Relaxed structures from a DFT study of these cases:
- an O vacancy with added H near the interface of amorphous Al2O3 on amorphous InGaZnO4
- an O vacancy near the interface of amorphous Al2O3 on amorphous InGaZnO4

They can include metastable forms and reference structures, such as a clean host or a free molecule. Learned potentials proposed many of the starting structures, and made any amorphous part.

A periodic cell (Al52Ga20HIn20O157Zn20, charge +3), relaxed in HSE06:
270
Lattice="11 0 0 0 11 0 0 0 25.6374" pbc="T T T"
Ga 8.263 3.651 0.326
In 2.452 3.905 0.314
O 7.485 9.473 0.341
O 0.249 9.913 0.306
Zn 3.44 0.559 0.617
O 5.654 7.19 0.676
Zn 6.86 0.278 0.785
Ga 5.654 5.264 0.893
O 8.906 5.308 0.995
In 10.892 6.17 1.036
In 3.524 7.488 1.017
In 9.38 9.09 1.02
O 1.387 7.699 1.127
O 5.808 3.08 1.179
O 3.758 5.317 1.19
O 2.892 2.216 1.507
O 9.08 2.688 1.702
Zn 0.02 2.945 1.734
O 3.264 9.915 1.664
O 0.368 0.97 1.782
Zn 1.389 9.522 1.947
O 0.857 4.68 2.144
O 9.723 7.601 2.496
O 8.838 10.533 2.531
O 6.009 0.39 2.692
O 6.048 5.306 2.716
Ga 5.782 2.284 2.802
Zn 8.49 5.815 2.755
Zn 4.161 4.681 3.044
O 4.137 7.699 3.02
Ga 10.41 0.268 3.146
Ga 2.667 2.057 3.293
In 4.302 9.888 3.433
Zn 8.968 2.89 3.606
O 0.402 9.697 3.675
O 4.296 2.86 3.751
In 5.904 6.998 3.945
O 7.085 2.757 4.016
O 1.234 2.92 3.994
Ga 0.873 4.893 4.024
In 7.518 10.51 4.145
O 9.837 4.559 4.179
O 0.887 6.88 4.244
Ga 10.363 8.048 4.205
O 3 0.47 4.261
O 2.947 5.246 4.398
O 7.845 6.594 4.356
Zn 2.792 7.224 4.388
O 5.986 9.166 4.52
O 9.967 1.344 4.575
Zn 1.708 10.149 5.142
O 3.214 8.962 5.19
O 9.086 9.522 5.334
Zn 0.411 2.717 5.737
Ga 6.707 2.487 5.772
In 8.704 5.312 5.759
O 7.385 0.72 5.912
O 5.077 6.725 5.872
O 10 7.1 5.891
Zn 3.706 1.112 6.008
O 0.974 4.679 6.038
In 3.092 4.141 6.133
In 9.737 0.321 6.436
O 4.988 2.541 6.407
Zn 0.761 6.511 6.453
In 4.924 8.702 6.457
O 2.229 2.261 6.646
O 7.923 3.546 6.663
O 0.651 10.481 6.697
In 8.7 8.21 7.03
O 4.674 10.739 7.034
O 10.486 2.201 7.393
O 7.789 6.269 7.384
Zn 5.672 5.845 7.458
O 1.632 7.693 7.58
O 6.932 8.975 7.698
In 6.717 0.061 7.837
O 4.194 4.554 7.813
Ga 0.851 9.308 8.08
O 8.764 0.322 8.334
In 8.619 2.546 8.418
Ga 4.712 2.813 8.382
O 4.508 8.465 8.536
In 1.332 2.012 8.556
O 6.447 2.066 8.63
O 10.134 8.714 8.595
Ga 4.015 10.488 8.793
O 3.507 1.372 8.982
Zn 2.852 7.555 9.01
Zn 7.838 5.694 9.247
O 2.348 9.688 9.165
O 5.911 6.093 9.413
O 9.06 4.25 9.597
H 9.918 4.716 9.648
O 0.505 0.438 9.67
In 6.251 8.352 9.726
O 5.696 10.547 9.75
O 1.7 3.558 9.88
Ga 9.915 7.788 10.219
O 4.692 3.429 10.251
O 10.938 6.332 10.342
O 8.081 7.344 10.317
In 9.679 0.152 10.479
Zn 6.254 1.453 10.529
O 8.274 1.696 10.515
Ga 4.664 5.259 10.564
O 3.305 6.616 10.576
Zn 2.026 10.754 10.773
Ga 3.025 2.866 11.004
O 9.885 9.285 11.344
In 1.123 5.121 11.487
O 2.326 1.368 11.789
O 5.704 8.62 11.946
O 3.158 9.534 11.898
In 9.063 2.909 11.957
Ga 4.132 7.56 11.989
O 3.034 4.365 12.122
O 5.38 6.019 12.141
Zn 7.438 6.386 12.097
O 5.33 1.289 12.178
O 10.903 3.602 12.285
O 8.041 4.631 12.446
Zn 4.87 10.45 12.393
O 10.14 0.973 12.56
Ga 0.948 1.29 13.019
O 8.154 7.871 13.226
Ga 9.748 8.906 13.152
O 0.475 8.229 13.439
Ga 2.171 9.113 13.437
Zn 4.279 4.88 13.505
O 3.196 7.426 13.509
O 0.702 5.545 13.59
Ga 5.938 2.03 13.714
O 7.824 2.193 13.732
Ga 6.553 8.534 13.809
O 5.849 3.825 13.998
O 1.407 10.761 13.961
Al 0.038 4.012 14.107
Al 7.68 4.144 14.107
O 6.117 10.277 14.085
O 0.958 2.518 14.317
Al 0.594 6.908 14.624
O 9.451 9.95 14.611
In 9.258 1.027 14.838
O 9.379 3.885 14.824
O 7.38 5.646 15.052
O 3.047 9.259 15.143
O 5.665 7.667 15.248
O 4.079 5.726 15.328
O 5.274 1.502 15.384
Al 3.582 7.538 15.359
O 10.127 7.214 15.55
O 1.916 6.784 15.735
Al 1.886 10.459 15.714
Al 6.088 10.966 15.72
O 3.024 3.436 15.807
Al 5.764 5.76 15.88
O 0.609 4.279 16.034
Al 1.357 2.535 16.081
Al 2.384 5.07 16.097
Al 8.569 6.51 16.088
Al 9.803 8.957 16.071
O 7.745 0.328 16.221
O 2.21 1.029 16.32
O 10.459 1.895 16.385
Al 4.537 2.801 16.435
O 8.158 8.273 16.385
O 0.41 9.664 16.403
Al 9.75 3.584 16.662
O 5.691 4.146 16.779
O 5.465 9.767 16.828
Al 6.487 8.267 16.972
O 8.014 2.809 17.215
O 8.862 5.146 17.194
O 3.888 7.663 17.302
O 6.612 6.439 17.378
Al 7.229 4.317 17.635
O 2.662 10.172 17.69
Al 7.841 1.161 17.786
O 4.237 1.968 17.941
O 2.45 5.215 17.859
Al 4.117 9.309 17.868
O 1.464 2.595 18.049
Al 0.925 9.58 18.118
Al 2.579 1.07 18.159
Al 2.676 6.871 18.365
O 10.255 3.512 18.482
O 1.325 7.947 18.595
O 10.142 9.09 18.587
O 6.427 0.553 18.653
O 9.281 0.816 18.738
Al 10.835 1.804 18.695
Al 1.103 4.31 18.676
O 6.703 8.518 18.741
O 0.821 0.218 18.838
O 0.064 5.743 18.916
Al 9.401 5.049 19.228
Al 7.159 6.8 19.169
O 7.409 4.74 19.334
O 8.893 6.831 19.335
Al 10.643 7.437 19.31
Al 5.061 1.52 19.482
O 4.495 9.344 19.64
Al 9.425 10.308 19.66
Al 6.326 9.978 19.812
O 3.294 0.885 19.886
O 3.425 6.72 19.956
O 1.845 4.234 20.36
O 5.912 6.393 20.367
O 0.401 1.923 20.45
O 5.931 2.801 20.475
O 7.94 10.202 20.517
Al 0.921 0.197 20.721
Al 4.801 7.765 20.739
Al 6.108 4.624 20.794
O 5.516 0.351 20.89
O 9.713 4.701 20.949
O 2.018 9.759 20.863
O 0.048 7.471 21.036
Al 3.708 10.47 20.955
Al 2.914 5.467 21.083
O 10.39 10.373 21.087
Al 1.26 2.988 21.489
O 6.155 8.789 21.46
O 4.348 4.57 21.665
Al 6.561 1.642 21.808
Al 0.007 5.765 21.824
Al 1.615 8.165 21.783
O 3.572 8.227 22.008
Al 7.554 9.613 22.135
O 8.216 2.321 22.243
O 1.776 6.272 22.162
O 7.143 4.84 22.305
Al 8.82 4.158 22.387
O 0.937 0.492 22.517
O 2.656 2.444 22.502
O 0.366 3.945 22.63
O 3.825 10.919 22.774
Al 4.131 3.321 22.9
Al 10.566 10.247 22.871
O 6.984 0.102 23.024
O 9.016 9.066 22.992
O 9.742 5.91 23.111
O 5.561 2.299 23.153
Al 2.412 0.836 23.285
O 0.738 8.884 23.285
Al 4.132 7.934 23.626
Al 6.555 5.755 23.701
O 5.005 6.457 23.678
Al 9.245 7.45 23.746
Al 5.328 10.848 23.737
Al 8.627 1.656 23.854
O 9.954 0.506 24.207
O 9.236 3.497 24.205
O 7.555 7.156 24.226
O 5.353 9.135 24.24
Al 10.995 3.912 24.311
O 4.04 3.443 24.664
O 2.815 8.1 24.767
O 2.051 0.524 24.933
Al 1.028 8.451 25.012
Al 5.664 2.57 25.052
O 6.641 4.556 25.07
O 0.932 5.142 25.126
O 7.482 1.911 25.214
O 10.248 7.688 25.205
Al 6.519 8.224 25.209
O 5.17 0.745 25.291
O 0.506 2.595 25.382
Al 0.379 0.752 25.537

A periodic cell (Al52Ga20HIn20O157Zn20, charge +3), relaxed in HSE06:
270
Lattice="11 0 0 0 11 0 0 0 25.6374" pbc="T T T"
O 0.243 9.864 0.22
Ga 8.248 3.684 0.297
O 7.491 9.477 0.267
In 2.486 3.854 0.452
Zn 6.942 0.302 0.714
Zn 3.505 0.575 0.68
O 5.626 7.187 0.661
Ga 5.722 5.3 0.963
In 9.353 9.04 0.97
O 8.901 5.241 1.132
In 10.873 6.091 1.109
In 3.52 7.443 1.067
O 1.356 7.663 1.132
O 5.862 3.243 1.182
O 3.82 5.26 1.375
Zn 10.884 2.829 1.551
O 0.347 0.918 1.696
O 2.979 2.19 1.699
O 8.966 2.568 1.656
Zn 1.433 9.589 1.79
O 3.304 9.945 1.767
O 0.754 4.421 2.172
O 6.158 0.573 2.531
O 9.569 7.522 2.478
O 8.802 10.462 2.493
Ga 5.974 2.382 2.753
O 6.259 5.51 2.808
Zn 8.318 5.837 2.915
Ga 10.356 0.209 3.031
O 4.073 7.598 3.088
Zn 4.308 4.708 3.218
Ga 2.873 2.024 3.499
Zn 8.921 2.788 3.54
O 0.399 9.665 3.508
O 0.864 6.605 3.743
In 4.09 9.747 3.654
O 4.556 2.827 3.901
Ga 10.621 7.954 3.929
Ga 0.592 4.782 4.022
In 7.304 10.653 4.05
O 7.109 2.927 4.127
O 9.681 4.492 4.176
In 5.843 7.058 4.241
Zn 2.64 7.004 4.271
O 5.925 9.164 4.331
O 1.633 3.108 4.361
O 2.92 0.455 4.501
O 10.089 1.341 4.478
O 3.466 5.346 4.78
O 7.837 6.572 4.88
Zn 1.493 10.144 5.085
O 2.839 8.753 5.165
O 8.608 9.895 5.459
Ga 6.009 2.589 5.638
Zn 0.264 2.587 5.686
O 10.449 7.964 5.734
O 6.658 0.856 5.784
In 8.639 4.778 5.947
O 0.759 4.893 6.016
In 2.74 4.026 6.16
O 5.226 6.9 6.244
In 9.63 0.398 6.409
In 8.452 8.004 6.42
O 4.368 2.547 6.59
O 0.605 10.654 6.694
Zn 3.079 0.967 6.758
O 6.871 3.958 6.763
Zn 0.294 6.577 6.789
O 9.66 2.712 6.876
In 3.858 8.262 6.919
O 1.624 2.432 7.108
O 4.268 10.381 7.172
Zn 5.673 5.489 7.422
O 9.194 6.165 7.407
In 6.463 10.758 7.555
O 1.708 7.724 7.66
O 7.121 8.758 7.809
O 3.777 4.583 7.989
Ga 0.824 9.36 7.992
O 8.469 0.423 8.112
In 8.11 2.524 8.454
Ga 4.476 2.679 8.548
O 6.158 1.907 8.646
In 0.246 3.116 8.696
H 3.13 4.794 8.692
O 10.205 9.141 8.83
O 3.432 1.165 8.974
O 4.317 8.338 8.961
Ga 3.98 10.255 9.092
Zn 8.448 5.63 9.177
O 6.259 5.895 9.249
O 2.09 9.833 9.303
O 0.004 1.206 9.446
O 9.328 3.911 9.388
Zn 2.353 7.661 9.643
In 6.393 8.185 9.696
O 5.795 10.397 9.665
O 1.684 4.039 9.875
Zn 1.747 0.639 9.981
In 9.491 10.954 9.998
O 4.513 3.499 10.28
O 8.39 7.181 10.342
Ga 10.074 8 10.318
Zn 6.25 1.153 10.544
O 8.185 1.52 10.533
Ga 4.973 5.29 10.506
O 0.586 6.998 10.464
O 3.498 6.467 10.637
Ga 2.843 3.138 11.129
O 9.813 9.47 11.432
O 2.165 1.523 11.607
In 1.106 5.356 11.654
O 3.412 9.343 11.84
In 9.162 2.753 11.896
O 5.955 8.525 11.905
Ga 4.303 7.547 11.985
O 5.592 5.965 12.105
Zn 7.69 6.335 12.136
O 5.292 1.215 12.176
O 10.936 3.688 12.231
O 2.853 4.394 12.423
O 8.149 4.521 12.39
Zn 4.96 10.351 12.469
O 10.165 1.058 12.82
Ga 0.999 1.282 13.028
Ga 9.844 9.036 13.237
O 8.346 7.832 13.283
Ga 2.306 9.083 13.327
Zn 4.332 4.944 13.491
O 3.317 7.318 13.486
O 0.564 8.288 13.468
Ga 5.938 2.034 13.661
O 7.803 2.173 13.711
O 0.491 5.645 13.653
Ga 6.718 8.476 13.807
O 1.619 10.771 13.858
O 5.875 3.836 13.966
Al 0.059 4.002 14.086
Al 7.742 4.07 14.059
O 6.225 10.211 14.068
O 1.054 2.554 14.299
Al 0.619 6.994 14.705
O 9.528 9.969 14.748
In 9.316 1.075 14.843
O 9.427 3.765 14.834
O 7.488 5.602 15.018
O 3.151 9.229 15.072
O 5.751 7.623 15.215
O 5.304 1.467 15.335
Al 3.669 7.512 15.327
O 4.156 5.707 15.363
Al 1.999 10.456 15.617
O 2.001 6.77 15.717
O 10.218 7.257 15.71
Al 6.162 10.953 15.679
O 3.089 3.427 15.822
Al 5.857 5.711 15.834
O 0.67 4.275 16.048
Al 1.428 2.533 16.067
Al 2.461 5.06 16.1
Al 8.632 6.52 16.087
O 7.787 0.364 16.216
Al 9.867 8.99 16.25
O 2.276 1.014 16.29
O 0.562 9.657 16.347
O 10.559 1.884 16.45
Al 4.61 2.777 16.399
O 8.178 8.268 16.371
Al 9.828 3.574 16.669
O 5.78 4.103 16.741
O 5.537 9.76 16.798
Al 6.517 8.235 16.941
O 8.929 5.138 17.189
O 8.095 2.809 17.256
O 3.959 7.674 17.297
O 6.67 6.402 17.354
Al 7.292 4.316 17.623
O 2.778 10.195 17.699
Al 7.888 1.16 17.786
O 4.321 1.954 17.915
O 2.513 5.223 17.862
Al 4.215 9.312 17.866
O 1.551 2.584 18.048
Al 1.055 9.603 18.048
Al 2.665 1.074 18.128
Al 2.734 6.885 18.344
O 10.152 9.097 18.4
O 10.338 3.516 18.49
Al 10.899 1.786 18.626
Al 1.156 4.304 18.646
O 1.375 7.971 18.572
O 6.483 0.54 18.663
O 9.332 0.803 18.726
O 6.714 8.495 18.724
O 0.873 0.195 18.82
O 0.123 5.752 18.884
Al 7.197 6.784 19.148
Al 9.458 5.058 19.187
Al 10.695 7.441 19.234
O 7.45 4.76 19.325
O 8.942 6.848 19.292
Al 5.12 1.526 19.468
Al 9.479 10.281 19.599
O 4.551 9.358 19.652
Al 6.378 9.975 19.797
O 3.357 0.91 19.876
O 3.452 6.742 19.954
O 1.874 4.239 20.348
O 0.449 1.9 20.436
O 5.945 6.401 20.363
O 5.965 2.822 20.466
O 8.004 10.156 20.49
Al 0.965 0.186 20.699
Al 4.837 7.776 20.745
Al 6.143 4.636 20.783
O 5.576 0.368 20.895
O 9.748 4.722 20.918
O 2.084 9.773 20.86
Al 3.764 10.503 20.94
O 0.091 7.492 20.97
O 10.452 10.314 21.031
Al 2.937 5.477 21.065
Al 1.281 2.994 21.465
O 6.187 8.799 21.478
O 4.361 4.584 21.678
Al 1.657 8.164 21.742
Al 6.575 1.682 21.812
Al 0.028 5.793 21.769
O 3.592 8.212 22.017
O 1.786 6.274 22.142
Al 7.586 9.633 22.123
O 8.241 2.354 22.24
O 7.18 4.859 22.293
Al 8.867 4.193 22.369
O 0.961 0.445 22.53
O 2.654 2.449 22.522
O 0.38 3.951 22.612
Al 10.594 10.204 22.828
O 3.862 10.941 22.762
Al 4.114 3.352 22.923
O 7.01 0.122 23.03
O 9.045 9.068 22.982
O 9.765 5.924 23.07
O 5.569 2.359 23.151
Al 2.438 0.827 23.291
O 0.751 8.827 23.263
Al 4.126 7.932 23.64
Al 6.569 5.771 23.678
O 5.024 6.473 23.679
Al 9.254 7.446 23.728
Al 5.348 10.861 23.743
Al 8.653 1.679 23.835
O 9.964 0.504 24.177
O 9.286 3.518 24.223
O 7.566 7.167 24.22
Al 0.061 3.906 24.297
O 5.325 9.153 24.255
O 4.029 3.455 24.709
O 2.818 8.051 24.805
O 2.123 0.505 24.961
Al 5.681 2.619 25.033
Al 1.015 8.359 24.985
O 6.667 4.605 25.059
O 7.477 1.957 25.169
O 0.971 5.099 25.211
O 10.243 7.617 25.209
Al 6.499 8.22 25.188
O 5.186 0.795 25.285
O 0.567 2.546 25.319
Al 0.404 0.697 25.448

A periodic cell (Al52Ga20In20O158Zn20), relaxed in r2SCAN:
270
Lattice="11 0 0 0 11 0 0 0 25.6374" pbc="T T T"
Ga 8.241 3.647 0.336
O 7.488 9.499 0.266
O 0.268 9.908 0.26
In 2.423 3.92 0.364
Zn 3.455 0.538 0.647
O 5.643 7.181 0.63
Zn 6.916 0.297 0.819
Ga 5.667 5.261 0.9
O 8.856 5.309 0.989
In 3.518 7.504 1.038
In 9.377 9.097 0.999
In 10.859 6.17 1.092
O 1.368 7.691 1.12
O 5.834 3.115 1.169
O 3.775 5.319 1.207
O 2.91 2.195 1.513
O 3.264 9.863 1.64
O 0.358 0.96 1.749
O 9.08 2.667 1.68
Zn 0.017 2.923 1.78
Zn 1.375 9.512 1.944
O 0.903 4.643 2.103
O 8.776 10.579 2.435
O 9.663 7.591 2.462
O 5.975 0.399 2.645
O 6.108 5.354 2.715
Ga 5.76 2.288 2.79
Zn 8.398 5.796 2.765
O 4.125 7.654 3.043
Ga 10.364 0.264 3.098
Zn 4.197 4.747 3.083
Ga 2.673 2.074 3.311
In 4.269 9.864 3.468
Zn 8.94 2.894 3.596
O 0.359 9.699 3.624
O 4.295 2.906 3.738
O 7.058 2.801 3.993
O 1.183 2.894 3.961
Ga 0.868 4.882 4.012
In 5.914 7.016 4.044
O 9.841 4.566 4.105
O 0.819 6.848 4.102
In 7.463 10.48 4.113
Ga 10.298 8.031 4.205
O 2.983 0.475 4.262
Zn 2.693 7.217 4.348
O 2.92 5.245 4.398
O 7.886 6.612 4.409
O 9.918 1.355 4.507
O 5.929 9.146 4.577
Zn 1.661 10.168 5.093
O 3.124 8.922 5.179
O 9.062 9.472 5.246
Zn 0.435 2.707 5.748
Ga 6.651 2.497 5.751
In 8.793 5.287 5.778
O 7.313 0.716 5.864
O 5.06 6.622 5.942
O 10.06 7.12 5.939
O 0.965 4.673 6.022
Zn 3.631 1.081 6.076
In 3.171 4.181 6.183
In 9.69 0.324 6.348
O 4.925 2.536 6.395
O 7.876 3.552 6.645
Zn 0.77 6.455 6.556
In 4.718 8.577 6.589
O 0.614 10.494 6.646
O 2.211 2.302 6.662
In 8.671 8.223 7.035
O 4.545 10.673 7.064
O 10.454 2.182 7.357
O 7.879 6.233 7.413
Zn 5.841 5.76 7.482
O 1.708 7.687 7.555
O 6.836 8.907 7.691
In 6.593 0.02 7.776
O 4.287 4.553 7.901
Ga 0.845 9.267 7.975
O 8.675 0.26 8.21
In 8.576 2.518 8.393
Ga 4.687 2.785 8.447
O 6.41 2.026 8.619
In 1.299 2.078 8.597
O 10.125 8.813 8.633
O 4.356 8.463 8.694
Ga 3.93 10.44 8.874
O 3.47 1.365 9.001
O 2.176 9.765 9.188
Zn 8.129 5.711 9.274
Zn 2.538 7.574 9.321
O 6.118 6.093 9.424
O 10.116 5.059 9.677
In 6.25 8.315 9.738
O 9.024 4.007 9.84
O 5.653 10.539 9.783
O 0.394 0.701 9.876
O 1.823 3.643 9.854
In 9.545 10.924 10.147
O 4.737 3.414 10.343
Ga 10.107 7.788 10.257
O 0.733 7.008 10.44
O 8.277 7.33 10.4
Zn 6.236 1.386 10.538
O 8.219 1.515 10.524
Ga 4.853 5.252 10.495
O 3.495 6.538 10.576
Zn 1.911 10.821 10.809
Ga 3.037 2.937 11.102
In 0.953 5.082 11.279
O 9.975 9.327 11.373
O 2.336 1.409 11.829
O 3.136 9.568 11.834
In 9.075 2.8 11.885
Ga 4.222 7.449 12.009
O 5.723 8.603 11.976
Zn 7.581 6.353 12.095
O 5.268 1.283 12.185
O 10.956 3.481 12.245
O 5.488 5.956 12.169
O 2.872 4.354 12.271
Zn 4.849 10.432 12.324
O 8.129 4.585 12.477
O 10.075 1.016 12.81
Ga 0.908 1.367 12.999
Ga 9.773 8.983 13.164
O 8.212 7.862 13.267
Ga 2.189 9.129 13.376
Zn 4.25 4.845 13.467
O 0.474 5.581 13.507
O 3.23 7.447 13.493
O 0.492 8.283 13.491
Ga 5.894 2.03 13.703
O 7.758 2.194 13.76
Ga 6.583 8.527 13.777
O 1.421 10.796 13.913
O 5.82 3.833 14.033
Al 0.017 3.992 14.026
Al 7.691 4.082 14.103
O 6.14 10.27 14.068
O 0.975 2.55 14.361
Al 0.572 6.903 14.586
O 9.439 9.936 14.672
In 9.287 1.05 14.828
O 9.402 3.805 14.848
O 7.416 5.6 15.062
O 3.044 9.268 15.136
O 5.691 7.649 15.239
O 4.083 5.726 15.325
Al 3.582 7.54 15.327
O 5.261 1.481 15.392
O 10.169 7.211 15.61
Al 1.867 10.485 15.63
O 1.917 6.761 15.676
Al 6.112 10.958 15.69
O 3.037 3.433 15.831
Al 5.776 5.732 15.837
Al 1.376 2.543 16.101
O 0.625 4.292 16.11
Al 2.403 5.072 16.094
Al 8.604 6.502 16.064
Al 9.821 8.952 16.111
O 7.756 0.336 16.226
O 2.217 1.017 16.327
Al 4.552 2.789 16.428
O 8.169 8.244 16.406
O 0.441 9.68 16.398
O 10.502 1.884 16.49
Al 9.79 3.594 16.666
O 5.693 4.133 16.782
O 5.486 9.764 16.814
Al 6.489 8.245 16.944
O 8.024 2.818 17.231
O 8.879 5.153 17.205
O 3.885 7.675 17.291
O 6.591 6.415 17.38
Al 7.233 4.331 17.621
Al 7.84 1.166 17.781
O 2.698 10.191 17.753
O 4.251 1.963 17.946
O 2.478 5.231 17.862
Al 4.142 9.316 17.856
O 1.501 2.597 18.07
Al 0.964 9.596 18.099
Al 2.595 1.066 18.16
Al 2.69 6.886 18.362
O 10.271 3.524 18.497
O 10.14 9.096 18.549
Al 10.833 1.798 18.63
Al 1.105 4.319 18.639
O 1.331 7.956 18.584
O 6.43 0.545 18.655
O 6.705 8.515 18.726
O 0.813 0.219 18.832
O 9.267 0.82 18.751
O 0.069 5.76 18.892
Al 9.409 5.053 19.212
Al 7.156 6.798 19.152
O 7.415 4.74 19.331
O 8.892 6.839 19.344
Al 10.645 7.446 19.285
Al 5.066 1.519 19.484
O 4.51 9.342 19.642
Al 9.428 10.306 19.648
Al 6.334 9.976 19.797
O 3.293 0.9 19.908
O 3.422 6.736 19.963
O 1.827 4.252 20.348
O 0.386 1.927 20.437
O 5.906 6.391 20.354
O 5.943 2.797 20.467
O 7.945 10.187 20.515
Al 0.918 0.21 20.708
Al 4.806 7.767 20.745
Al 6.113 4.62 20.774
O 2.014 9.764 20.845
O 5.522 0.345 20.889
O 9.722 4.701 20.935
O 0.056 7.476 21.015
Al 3.708 10.468 20.956
Al 2.91 5.468 21.072
O 10.395 10.367 21.077
Al 1.246 2.996 21.47
O 6.164 8.771 21.468
O 4.343 4.561 21.637
Al 6.557 1.639 21.814
Al 0.011 5.77 21.814
Al 1.617 8.176 21.771
O 3.57 8.258 22.001
Al 7.553 9.612 22.138
O 8.218 2.316 22.233
O 1.782 6.28 22.161
O 7.146 4.84 22.281
Al 8.825 4.165 22.377
O 0.946 0.49 22.512
O 2.649 2.458 22.486
O 0.369 3.957 22.629
O 3.828 10.931 22.773
Al 4.116 3.341 22.905
Al 10.571 10.248 22.866
O 6.966 0.097 23.02
O 9.021 9.069 22.986
O 5.558 2.329 23.143
O 9.727 5.919 23.084
Al 2.418 0.855 23.287
O 0.74 8.88 23.269
O 4.983 6.436 23.595
Al 4.116 7.917 23.619
Al 6.541 5.754 23.676
Al 9.232 7.449 23.741
Al 5.319 10.837 23.758
Al 8.644 1.678 23.855
O 9.96 0.513 24.192
O 9.237 3.507 24.19
O 7.535 7.16 24.195
O 5.328 9.121 24.232
Al -0.001 3.927 24.318
O 4.015 3.45 24.67
O 2.799 8.068 24.751
O 2.075 0.538 24.935
Al 5.652 2.582 25.048
O 6.622 4.555 25.032
Al 1.017 8.421 25.004
O 0.905 5.183 25.12
O 7.479 1.916 25.198
O 10.239 7.675 25.187
Al 6.517 8.234 25.198
O 5.168 0.758 25.289
O 0.514 2.601 25.369
Al 0.396 0.754 25.532
